Relaxed structures: Pt2Si on AlSb(001)

The contact is strained to fit the semiconductor's face, in one or more orientations, and the learned potential PET-MAD chose the terminations. DFT then relaxed each cell, with the semiconductor's middle held.

A periodic cell with two interfaces (Al33Pt51Sb29Si20), relaxed in r2SCAN:
133
Lattice="8.7402 0 0 0 8.7402 0 1.9439 1.8671 38.1007" pbc="T T T"
Al 2.185 2.185 0.772
Al 6.555 2.185 0.772
Al 2.185 6.555 0.772
Al 6.555 6.555 0.772
Sb 2.185 4.37 2.318
Sb 6.555 4.37 2.318
Sb 2.185 8.74 2.318
Sb 6.555 8.74 2.318
Al 4.37 4.37 3.863
Al 8.74 4.37 3.863
Al 4.37 8.74 3.863
Al 8.74 8.74 3.863
Sb 4.37 2.185 5.408
Sb 8.74 2.185 5.408
Sb 4.37 6.555 5.408
Sb 8.74 6.555 5.408
Al 2.229 2.041 6.953
Al 6.494 2.147 6.971
Al 2.234 6.625 6.988
Al 6.528 6.718 6.997
Sb 2.851 4.281 8.338
Sb 5.784 4.439 8.295
Sb 2.222 8.688 8.659
Sb 6.385 8.867 8.685
Sb 0.543 6.705 10.505
Al 4.199 8.505 10.61
Al 7.648 1.278 10.811
Al 2.449 3.296 10.844
Al 5.869 4.857 10.895
Pt 3.289 1.44 12.298
Pt 0.659 2.298 12.278
Pt 4.983 6.707 12.291
Pt 2.4 7.559 12.291
Pt 6.779 3.113 12.361
Pt 4.143 4.062 12.448
Pt 1.494 4.966 12.388
Pt 7.598 5.783 12.398
Pt 8.516 8.383 12.432
Pt 5.866 9.281 12.385
Si 5.012 2.28 13.844
Si 8.506 4.029 13.812
Si 3.261 5.849 13.822
Si 6.716 7.544 13.841
Si 1.559 9.304 13.786
Pt 3.261 1.432 15.347
Pt 9.385 2.301 15.306
Pt 1.516 4.929 15.341
Pt 7.629 5.796 15.337
Pt 2.389 7.557 15.349
Pt 8.51 8.425 15.339
Pt 6.759 3.172 15.353
Pt 4.134 4.054 15.37
Pt 5.005 6.675 15.356
Pt 5.877 9.293 15.386
Si 7.634 1.432 16.828
Si 2.382 3.176 16.827
Si 5.887 4.924 16.834
Si 9.384 6.671 16.821
Si 4.128 8.425 16.855
Pt 9.378 2.305 18.315
Pt 6.758 3.181 18.348
Pt 1.516 4.925 18.347
Pt 7.634 5.802 18.323
Pt 8.507 8.424 18.321
Pt 3.261 1.432 18.358
Pt 4.134 4.052 18.351
Pt 5.008 6.674 18.353
Pt 2.386 7.55 18.367
Pt 5.882 9.297 18.375
Si 8.508 4.054 19.848
Si 5.015 2.309 19.873
Si 3.255 5.797 19.871
Si 6.768 7.552 19.857
Si 1.501 9.301 19.856
Pt 3.25 1.435 21.342
Pt 9.366 2.3 21.329
Pt 4.134 4.052 21.337
Pt 7.641 5.806 21.32
Pt 5.015 6.673 21.337
Pt 8.504 8.426 21.336
Pt 6.763 3.185 21.355
Pt 1.508 4.917 21.359
Pt 2.374 7.541 21.357
Pt 5.89 9.305 21.365
Si 4.133 8.421 22.834
Si 7.66 1.457 22.899
Si 2.328 3.173 22.878
Si 5.932 4.93 22.871
Si 9.345 6.648 22.889
Pt 3.228 1.408 24.287
Pt 4.132 4.051 24.254
Pt 5.041 6.697 24.29
Pt 2.372 7.529 24.305
Pt 8.507 8.422 24.34
Pt 5.896 9.315 24.317
Pt 9.378 2.309 24.408
Pt 6.785 3.203 24.401
Pt 1.482 4.903 24.4
Pt 7.629 5.795 24.385
Al 4.949 2.368 25.831
Al 3.317 5.739 25.829
Al 6.758 7.607 25.96
Al 1.52 9.226 25.968
Al 8.499 4.066 26.095
Pt 4.111 8.429 26.448
Sb 8.769 1.915 27.881
Sb 8.226 6.195 27.896
Sb 4.323 1.655 28.251
Sb 3.929 6.457 28.252
Al 6.613 1.672 29.572
Al 2.016 2.032 29.616
Al 6.235 6.078 29.62
Al 1.643 6.437 29.578
Sb 6.319 3.892 31.132
Sb 1.938 4.214 31.133
Sb 6.346 8.289 31.162
Sb 1.911 8.562 31.162
Al 4.129 4.052 32.693
Al 8.499 4.052 32.693
Al 4.129 8.422 32.693
Al 8.499 8.422 32.693
Sb 4.129 1.867 34.238
Sb 8.499 1.867 34.238
Sb 4.129 6.237 34.238
Sb 8.499 6.237 34.238
Al 1.944 1.867 35.783
Al 6.314 1.867 35.783
Al 1.944 6.237 35.783
Al 6.314 6.237 35.783
Sb 1.944 4.052 37.328
Sb 6.314 4.052 37.328
Sb 1.944 8.422 37.328
Sb 6.314 8.422 37.328
